Relaxed crystal structures

GeSiAs (R-3m), relaxed in r2SCAN+D4:
{"group": "R-3m", "cell": {"a": 3.803, "c": 32.64}, "sites": [["As", "6c", 0, 0, 0.1192], ["Ge", "6c", 0, 0, 0.4187], ["Si", "6c", 0, 0, 0.3453]]}

GeSiAs (R-3m), relaxed in r2SCAN+D4:
{"group": "R-3m", "cell": {"a": 3.795, "c": 32.992}, "sites": [["As", "6c", 0, 0, 0.1181], ["Ge", "6c", 0, 0, 0.7511], ["Si", "6c", 0, 0, 0.6786]]}

GeSi2As (P-3m1), relaxed in r2SCAN+D4:
{"group": "P-3m1", "cell": {"a": 3.8, "c": 14.133}, "sites": [["Ge", "2c", 0, 0, 0.0864], ["Si", "2d", "1/3", "2/3", 0.1454], ["Si", "2d", "1/3", "2/3", 0.3103], ["As", "2d", "1/3", "2/3", 0.6168]]}

Ge2Si3As (R-3m), relaxed in r2SCAN+D4:
{"group": "R-3m", "cell": {"a": 3.844, "c": 61.481}, "sites": [["Si", "6c", 0, 0, 0.0191], ["Si", "6c", 0, 0, 0.3652], ["Si", "6c", 0, 0, 0.4033], ["Ge", "6c", 0, 0, 0.75], ["Ge", "6c", 0, 0, 0.7897], ["As", "6c", 0, 0, 0.1408]]}

GeSiSb (R-3m), relaxed in r2SCAN+D4:
{"group": "R-3m", "cell": {"a": 3.994, "c": 34.504}, "sites": [["Sb", "6c", 0, 0, 0.1155], ["Si", "6c", 0, 0, 0.7475], ["Ge", "6c", 0, 0, 0.6785]]}

Ge2Si5As (P-3m1), relaxed in r2SCAN+D4:
{"group": "P-3m1", "cell": {"a": 3.846, "c": 26.544}, "sites": [["Si", "2c", 0, 0, 0.0443], ["Si", "2d", "1/3", "2/3", 0.0737], ["Si", "2d", "1/3", "2/3", 0.1623], ["Si", "2d", "1/3", "2/3", 0.8083], ["Si", "2d", "1/3", "2/3", 0.7199], ["Ge", "2c", 0, 0, 0.3109], ["Ge", "2c", 0, 0, 0.403], ["As", "2d", "1/3", "2/3", 0.4441]]}

GeSiAs2 (R3m), relaxed in r2SCAN+D4:
{"group": "R3m", "cell": {"a": 3.719, "c": 23.583}, "sites": [["Si", "3a", 0, 0, 0], ["Ge", "3a", 0, 0, 0.1006], ["As", "3a", 0, 0, 0.8154], ["As", "3a", 0, 0, 0.2887]]}

Ge2Si4As (P-3m1), relaxed in r2SCAN+D4:
{"group": "P-3m1", "cell": {"a": 3.843, "c": 23.627}, "sites": [["Si", "2d", "1/3", "2/3", 0.0165], ["Si", "2d", "1/3", "2/3", 0.1161], ["Si", "2c", 0, 0, 0.1491], ["Si", "2c", 0, 0, 0.2485], ["Ge", "2d", "1/3", "2/3", 0.7169], ["Ge", "2d", "1/3", "2/3", 0.6135], ["As", "2d", "1/3", "2/3", 0.4328]]}

Ge5Si7As2 (P3m1), relaxed in r2SCAN+D4:
{"group": "P3m1", "cell": {"a": 3.847, "c": 23.679}, "sites": [["As", "1a", 0, 0, 0], ["Si", "1b", "1/3", "2/3", 0.0431], ["Ge", "1b", "1/3", "2/3", 0.1437], ["Si", "1c", "2/3", "1/3", 0.1782], ["Ge", "1c", "2/3", "1/3", 0.2792], ["Si", "1a", 0, 0, 0.3139], ["Ge", "1a", 0, 0, 0.4148], ["Si", "1b", "1/3", "2/3", 0.4495], ["Ge", "1b", "1/3", "2/3", 0.5505], ["Si", "1c", "2/3", "1/3", 0.5851], ["Ge", "1c", "2/3", "1/3", 0.6861], ["Si", "1a", 0, 0, 0.7207], ["Si", "1a", 0, 0, 0.819], ["As", "1b", "1/3", "2/3", 0.862]]}
